Relaxed crystal structures

CsYbGaSe3 (Cmcm), relaxed in r2SCAN:
{"group": "Cmcm", "cell": {"a": 4.234, "b": 16.099, "c": 11.153}, "sites": [["Cs", "4c", 0, 0.7413, 0.25], ["Yb", "4a", 0, 0, 0], ["Ga", "4c", 0, 0.4621, 0.25], ["Se", "8f", 0, 0.3832, 0.0683], ["Se", "4c", 0, 0.0518, 0.25]]}

YbGaAlSe2S2 (P4), relaxed in r2SCAN:
{"group": "P4", "cell": {"a": 7.326, "c": 6.065}, "sites": [["Yb", "1a", 0, 0, 0.03], ["Yb", "1b", 0.5, 0.5, 0.4765], ["Ga", "2c", 0, 0.5, 0.0038], ["Al", "2c", 0, 0.5, 0.4969], ["S", "4d", 0.167, 0.6667, 0.2549], ["Se", "4d", 0.1771, 0.322, 0.7487]]}

LiBe2GaSe4 (I-4), relaxed in r2SCAN:
{"group": "I-4", "cell": {"a": 5.428, "c": 10.715}, "sites": [["Be", "2a", 0, 0, 0], ["Ga", "2b", 0, 0, 0.5], ["Be", "2c", 0, 0.5, 0.25], ["Li", "2d", 0, 0.5, 0.75], ["Se", "8g", 0.221, 0.2529, 0.1252]]}

Li4CuGaSe4 (P21/m), relaxed in r2SCAN:
{"group": "P2_1/m", "cell": {"a": 7.122, "b": 8.045, "c": 6.578, "beta": 88.49}, "sites": [["Ga", "2e", 0.6656, 0.25, 0.3774], ["Cu", "2e", 0.3252, 0.25, 0.6326], ["Li", "4f", 0.1663, 0.0124, 0.3641], ["Li", "2e", -0.0256, 0.25, 0.9818], ["Li", "2b", 0.5, 0, 0], ["Se", "2e", 0.3571, 0.25, 0.2412], ["Se", "2e", 0.6642, 0.25, 0.7456], ["Se", "4f", 0.8291, 0.0061, 0.2434]]}

Cs2Li2CuGaSe4 (C222), relaxed in r2SCAN:
{"group": "C222", "cell": {"a": 6.016, "b": 14.549, "c": 5.987}, "sites": [["Ga", "2a", 0, 0, 0], ["Cu", "2d", 0, 0, 0.5], ["Li", "2b", 0, 0.5, 0], ["Li", "2c", 0.5, 0, 0.5], ["Cs", "4k", 0.25, 0.25, 0.7436], ["Se", "8l", 0.2337, 0.0951, 0.2394]]}

Cs4Li4Cu2Ga2Se5S3 (P2), relaxed in r2SCAN:
{"group": "P2", "cell": {"a": 11.83, "b": 11.834, "c": 7.762, "beta": 112.28}, "sites": [["Ga", "1a", 0, 0, 0], ["Ga", "1c", 0.5, 0.0029, 0], ["Ga", "1a", 0, 0.4993, 0], ["Ga", "1c", 0.5, 0.4988, 0], ["Cu", "2e", 0.2483, 0.0043, -0.0095], ["Cu", "1a", 0, 0.2572, 0], ["Cu", "1a", 0, 0.7444, 0], ["Li", "2e", 0.2433, 0.247, -0.0115], ["Li", "2e", 0.2433, 0.75, 0.0071], ["Li", "2e", 0.2436, 0.4991, 0.0015], ["Li", "1c", 0.5, 0.2442, 0], ["Li", "1c", 0.5, 0.7517, 0], ["Se", "2e", 0.166, 0.1212, 0.1904], ["Se", "2e", 0.0702, 0.8803, 0.8064], ["S", "2e", 0.3366, 0.1142, 0.821], ["Se", "2e", 0.4263, 0.8845, 0.1927], ["S", "2e", 0.0692, 0.3822, 0.8207], ["S", "2e", 0.1566, 0.6168, 0.179], ["Se", "2e", 0.4272, 0.3793, 0.1908], ["Se", "2e", 0.3312, 0.6183, 0.8099], ["Cs", "1b", 0, 0.1313, 0.5], ["Cs", "1d", 0.5, 0.1277, 0.5], ["Cs", "2e", 0.2441, 0.3735, 0.4954], ["Cs", "1b", 0, 0.6228, 0.5], ["Cs", "1d", 0.5, 0.6268, 0.5], ["Cs", "2e", 0.2495, 0.8745, 0.5004]]}

Cs4Li4Cu2Ga2Se5S3 (C2), relaxed in r2SCAN:
{"group": "C2", "cell": {"a": 11.831, "b": 23.629, "c": 7.765, "beta": 112.29}, "sites": [["Ga", "2a", 0, 0, 0], ["Ga", "2a", 0, 0.2463, 0], ["Ga", "2a", 0, 0.5007, 0], ["Ga", "2a", 0, 0.7515, 0], ["Cu", "4c", 0.2485, 0.0017, 0.9915], ["Cu", "2a", 0, 0.1288, 0], ["Cu", "2a", 0, 0.8718, 0], ["Li", "4c", 0.2443, 0.123, 0.9896], ["Li", "4c", 0.244, 0.8745, 0.0058], ["Li", "4c", 0.2477, 0.2491, 0.989], ["Li", "2a", 0, 0.3745, 0], ["Li", "2a", 0, 0.622, 0], ["Se", "4c", 0.1661, 0.0606, 0.191], ["Se", "4c", 0.0701, 0.94, 0.8067], ["S", "4c", 0.0702, 0.1897, 0.8172], ["Se", "4c", 0.1666, 0.3073, 0.1898], ["Se", "4c", 0.0737, 0.4415, 0.8072], ["S", "4c", 0.1633, 0.5565, 0.1785], ["Se", "4c", 0.072, 0.69, 0.8114], ["S", "4c", 0.1593, 0.8091, 0.1803], ["Cs", "2b", 0, 0.0651, 0.5], ["Cs", "2b", 0, 0.3108, 0.5], ["Cs", "2b", 0, 0.5637, 0.5], ["Cs", "2b", 0, 0.8129, 0.5], ["Cs", "4c", 0.2475, 0.1859, 0.5039], ["Cs", "4c", 0.2499, 0.4366, 0.4995]]}

Rb4Li4Cu2Ga2Se5S3 (C2), relaxed in r2SCAN:
{"group": "C2", "cell": {"a": 11.637, "b": 23.251, "c": 7.522, "beta": 112.69}, "sites": [["Ga", "2a", 0, 0, 0], ["Ga", "2a", 0, 0.2462, 0], ["Ga", "2a", 0, 0.5008, 0], ["Ga", "2a", 0, 0.7518, 0], ["Cu", "4c", 0.2473, 0.0017, 0.9913], ["Cu", "2a", 0, 0.1296, 0], ["Cu", "2a", 0, 0.8718, 0], ["Li", "4c", 0.2448, 0.1233, 0.9897], ["Li", "4c", 0.2444, 0.8746, 0.0054], ["Li", "4c", 0.2478, 0.2492, 0.989], ["Li", "2a", 0, 0.3745, 0], ["Li", "2a", 0, 0.6225, 0], ["Se", "4c", 0.1691, 0.0612, 0.2031], ["Se", "4c", 0.067, 0.9396, 0.7942], ["S", "4c", 0.069, 0.1897, 0.8058], ["Se", "4c", 0.1694, 0.3075, 0.2016], ["Se", "4c", 0.0711, 0.4412, 0.7961], ["S", "4c", 0.1661, 0.5571, 0.1886], ["Se", "4c", 0.069, 0.69, 0.7997], ["S", "4c", 0.1633, 0.8093, 0.191], ["Rb", "2b", 0, 0.0649, 0.5], ["Rb", "2b", 0, 0.3098, 0.5], ["Rb", "2b", 0, 0.563, 0.5], ["Rb", "2b", 0, 0.8117, 0.5], ["Rb", "4c", 0.2474, 0.1871, 0.5037], ["Rb", "4c", 0.2494, 0.4379, 0.4986]]}

Cs4Li4Cu2Ga2Se5S3 (C2), relaxed in HSEsol:
{"group": "C2", "cell": {"a": 11.708, "b": 23.391, "c": 7.646, "beta": 112.4}, "sites": [["Ga", "2a", 0, 0, 0], ["Ga", "2a", 0, 0.2466, 0], ["Ga", "2a", 0, 0.5006, 0], ["Ga", "2a", 0, 0.7515, 0], ["Cu", "4c", 0.2495, 0.0012, 0.9933], ["Cu", "2a", 0, 0.1274, 0], ["Cu", "2a", 0, 0.8726, 0], ["Li", "4c", 0.2445, 0.1231, 0.9894], ["Li", "4c", 0.244, 0.8744, 0.006], ["Li", "4c", 0.2474, 0.2491, 0.9878], ["Li", "2a", 0, 0.3745, 0], ["Li", "2a", 0, 0.622, 0], ["Se", "4c", 0.1676, 0.0603, 0.1948], ["Se", "4c", 0.0695, 0.9402, 0.8032], ["S", "4c", 0.0695, 0.1898, 0.8151], ["Se", "4c", 0.1676, 0.3075, 0.1922], ["Se", "4c", 0.0722, 0.4411, 0.8038], ["S", "4c", 0.1633, 0.5567, 0.1812], ["Se", "4c", 0.0718, 0.69, 0.8089], ["S", "4c", 0.1601, 0.809, 0.1831], ["Cs", "2b", 0, 0.0651, 0.5], ["Cs", "2b", 0, 0.3104, 0.5], ["Cs", "2b", 0, 0.5635, 0.5], ["Cs", "2b", 0, 0.8126, 0.5], ["Cs", "4c", 0.2476, 0.1862, 0.5038], ["Cs", "4c", 0.2498, 0.4368, 0.499]]}

Cs4Cu2Mg2Ga2Se5S3 (C2), relaxed in HSEsol:
{"group": "C2", "cell": {"a": 11.437, "b": 22.793, "c": 7.815, "beta": 111.41}, "sites": [["Ga", "2a", 0, 0, 0], ["Ga", "2a", 0, 0.2581, 0], ["Ga", "2a", 0, 0.5046, 0], ["Ga", "2a", 0, 0.7428, 0], ["Cu", "4c", 0.2477, 0.0022, 0.9891], ["Cu", "2a", 0, 0.1298, 0], ["Cu", "2a", 0, 0.8741, 0], ["Mg", "4c", 0.2713, 0.133, 0.9964], ["Mg", "4c", 0.2658, 0.8671, 0.9956], ["Se", "4c", 0.1696, 0.0621, 0.192], ["Se", "4c", 0.0716, 0.9392, 0.8004], ["Se", "4c", 0.0745, 0.1925, 0.8075], ["S", "4c", 0.1606, 0.3098, 0.202], ["Se", "4c", 0.0742, 0.4437, 0.8049], ["S", "4c", 0.1682, 0.5586, 0.1874], ["S", "4c", 0.0589, 0.6902, 0.7989], ["Se", "4c", 0.1673, 0.8092, 0.1916], ["Cs", "2b", 0, 0.0671, 0.5], ["Cs", "2b", 0, 0.3138, 0.5], ["Cs", "2b", 0, 0.5678, 0.5], ["Cs", "2b", 0, 0.8088, 0.5], ["Cs", "4c", 0.2509, 0.1899, 0.4854], ["Cs", "4c", 0.2453, 0.4361, 0.4938]]}

Cs4Na2Li2Cu2Ga2Se5S3 (C2), relaxed in HSEsol:
{"group": "C2", "cell": {"a": 12.151, "b": 24.254, "c": 7.64, "beta": 113.21}, "sites": [["Ga", "2a", 0, 0, 0], ["Ga", "2a", 0, 0.2497, 0], ["Ga", "2a", 0, 0.5, 0], ["Ga", "2a", 0, 0.7474, 0], ["Cu", "4c", 0.2514, 0.0005, 0.9919], ["Cu", "2a", 0, 0.1236, 0], ["Cu", "2a", 0, 0.876, 0], ["Na", "4c", 0.2528, 0.1238, 0.9933], ["Na", "4c", 0.2497, 0.8737, 0.9936], ["Li", "4c", 0.2513, 0.2488, 0.006], ["Li", "2a", 0, 0.3716, 0], ["Li", "2a", 0, 0.6232, 0], ["Se", "4c", 0.1647, 0.0565, 0.1959], ["Se", "4c", 0.0649, 0.9437, 0.8008], ["Se", "4c", 0.0603, 0.191, 0.7995], ["S", "4c", 0.1565, 0.3035, 0.1826], ["Se", "4c", 0.0659, 0.4436, 0.8013], ["S", "4c", 0.1578, 0.5532, 0.183], ["S", "4c", 0.0657, 0.6931, 0.8179], ["Se", "4c", 0.1588, 0.8071, 0.1974], ["Cs", "2b", 0, 0.064, 0.5], ["Cs", "2b", 0, 0.3121, 0.5], ["Cs", "2b", 0, 0.5626, 0.5], ["Cs", "2b", 0, 0.8108, 0.5], ["Cs", "4c", 0.2542, 0.187, 0.4911], ["Cs", "4c", 0.25, 0.438, 0.4997]]}

Cs4Li4Cu2Ga2Se5S3 (C2), relaxed in HSEsol:
{"group": "C2", "cell": {"a": 23.428, "b": 11.697, "c": 11.256, "beta": 141.13}, "sites": [["Ga", "2a", 0, 0, 0], ["Ga", "2a", 0, 0.5052, 0], ["Ga", "4c", 0.2514, 0.0001, -0.0005], ["Cu", "2a", 0, 0.2503, 0], ["Cu", "2a", 0, 0.7444, 0], ["Cu", "4c", 0.1238, -0.0006, -0.0003], ["Li", "4c", 0.1264, 0.2516, 0.0028], ["Li", "4c", 0.1281, 0.5027, 0.0069], ["Li", "4c", 0.1244, 0.7467, 0.0032], ["Li", "4c", 0.2533, 0.2504, 1.0085], ["Se", "4c", 0.1335, 0.1199, 0.1978], ["Se", "4c", 0.9854, 0.8788, 0.8035], ["Se", "4c", 0.9862, 0.3824, 0.8054], ["S", "4c", 0.1262, 0.6188, 0.1827], ["Se", "4c", 0.1167, 0.1172, 0.8049], ["Se", "4c", 0.2631, 0.8829, 0.1954], ["S", "4c", 0.2593, 0.3838, 0.181], ["S", "4c", 0.1248, 0.6171, 0.8228], ["Cs", "4c", 0.2493, 0.3737, 0.4982], ["Cs", "4c", 0.3742, 0.1294, 0.4977], ["Cs", "4c", 0.375, 0.6249, 0.4996], ["Cs", "2b", 0, 0.3807, 0.5], ["Cs", "2b", 0, 0.8693, 0.5]]}

Cs4Li4Cu2Ga2Se5S3 (C2), relaxed in r2SCAN:
{"group": "C2", "cell": {"a": 23.664, "b": 11.824, "c": 11.398, "beta": 140.94}, "sites": [["Ga", "2a", 0, 0, 0], ["Ga", "2a", 0, 0.5052, 0], ["Ga", "4c", 0.2515, -0.0003, 0.9994], ["Cu", "2a", 0, 0.2489, 0], ["Cu", "2a", 0, 0.7422, 0], ["Cu", "4c", 0.1229, 0.9988, 0.9999], ["Li", "4c", 0.1261, 0.2508, 0.0028], ["Li", "4c", 0.128, 0.5022, 0.0066], ["Li", "4c", 0.1242, 0.7468, 0.0031], ["Li", "4c", 0.2531, 0.25, 0.008], ["Se", "4c", 0.1326, 0.1197, 0.1955], ["Se", "4c", 0.9863, 0.878, 0.8069], ["Se", "4c", 0.9871, 0.3818, 0.8087], ["S", "4c", 0.1252, 0.6187, 0.1802], ["Se", "4c", 0.1176, 0.1159, 0.8084], ["Se", "4c", 0.2615, 0.8833, 0.1919], ["S", "4c", 0.2582, 0.3834, 0.1782], ["S", "4c", 0.1259, 0.6167, 0.8255], ["Cs", "4c", 0.2494, 0.373, 0.4984], ["Cs", "4c", 0.3743, 0.1291, 0.498], ["Cs", "4c", 0.375, 0.6247, 0.4993], ["Cs", "2b", 0, 0.3796, 0.5], ["Cs", "2b", 0, 0.8684, 0.5]]}

Cs4Li4Cu2Ga2Se5S3 (P1), relaxed in r2SCAN:
{"group": "P1", "cell": {"a": 5.912, "b": 11.827, "c": 9.757, "alpha": 127.15, "beta": 107.66, "gamma": 89.95}, "sites": [["Ga", "1a", 0, 0, 0], ["Ga", "1a", 0.4952, 0.4986, 0.001], ["Cu", "1a", 0.5002, 0.0034, -0.0006], ["Cu", "1a", 0.0132, 0.5034, 0.0076], ["Li", "1a", -0.0006, 0.2513, 0], ["Li", "1a", 0.4995, 0.2328, -0.0002], ["Li", "1a", 0.0085, 0.7379, 0.0048], ["Li", "1a", 0.4999, 0.7571, 0.0041], ["S", "1a", 0.3223, 0.2, 0.1758], ["S", "1a", 0.6773, 0.0248, 0.8239], ["S", "1a", 0.3572, 0.7028, 0.18], ["Se", "1a", 0.8625, 0.9763, 0.1942], ["Se", "1a", 0.1404, 0.7839, 0.8084], ["Se", "1a", 0.8319, 0.4756, 0.1926], ["Se", "1a", 0.1669, 0.2803, 0.8071], ["Se", "1a", 0.6418, 0.5198, 0.8091], ["Cs", "1a", -0.0169, 0.3703, 0.4943], ["Cs", "1a", 0.4868, 0.6263, 0.5007], ["Cs", "1a", 0.0147, 0.8733, 0.5006], ["Cs", "1a", 0.5131, 0.1198, 0.4977]]}

Cs4Li4Cu2Ga2Se5S3 (C2), relaxed in r2SCAN:
{"group": "C2", "cell": {"a": 13.182, "b": 14.369, "c": 11.797, "beta": 116.52}, "sites": [["Ga", "2a", 0, 0, 0], ["Ga", "2b", 0, 0.0004, 0.5], ["Ga", "2a", 0, 0.5004, 0], ["Ga", "2b", 0, 0.4984, 0.5], ["Cu", "4c", 0.997, 0.0039, 0.7476], ["Cu", "4c", 0.2651, -0.0009, 0.1331], ["Li", "4c", 0.2591, 0.0011, 0.6284], ["Li", "4c", 0.2435, 0.0006, 0.8724], ["Li", "4c", 0.241, 0.0009, 0.3735], ["Li", "4c", 0.5017, -0.0006, 0.2508], ["Se", "4c", 0.1213, 0.0965, 0.9443], ["Se", "4c", 0.1223, 0.9046, 0.1776], ["Se", "4c", 0.1184, 0.9035, 0.678], ["Se", "4c", 0.3785, 0.9025, 0.0584], ["Se", "4c", 0.3785, 0.0966, 0.3213], ["S", "4c", 0.1148, 0.0889, 0.4415], ["S", "4c", 0.3829, 0.0877, 0.8272], ["S", "4c", 0.3823, 0.9118, 0.555], ["Cs", "4c", 0.1268, 0.2472, 0.1994], ["Cs", "4c", 0.1229, 0.2492, 0.6888], ["Cs", "4c", 0.3755, 0.2471, 0.0662], ["Cs", "4c", 0.3699, 0.2505, 0.5697]]}
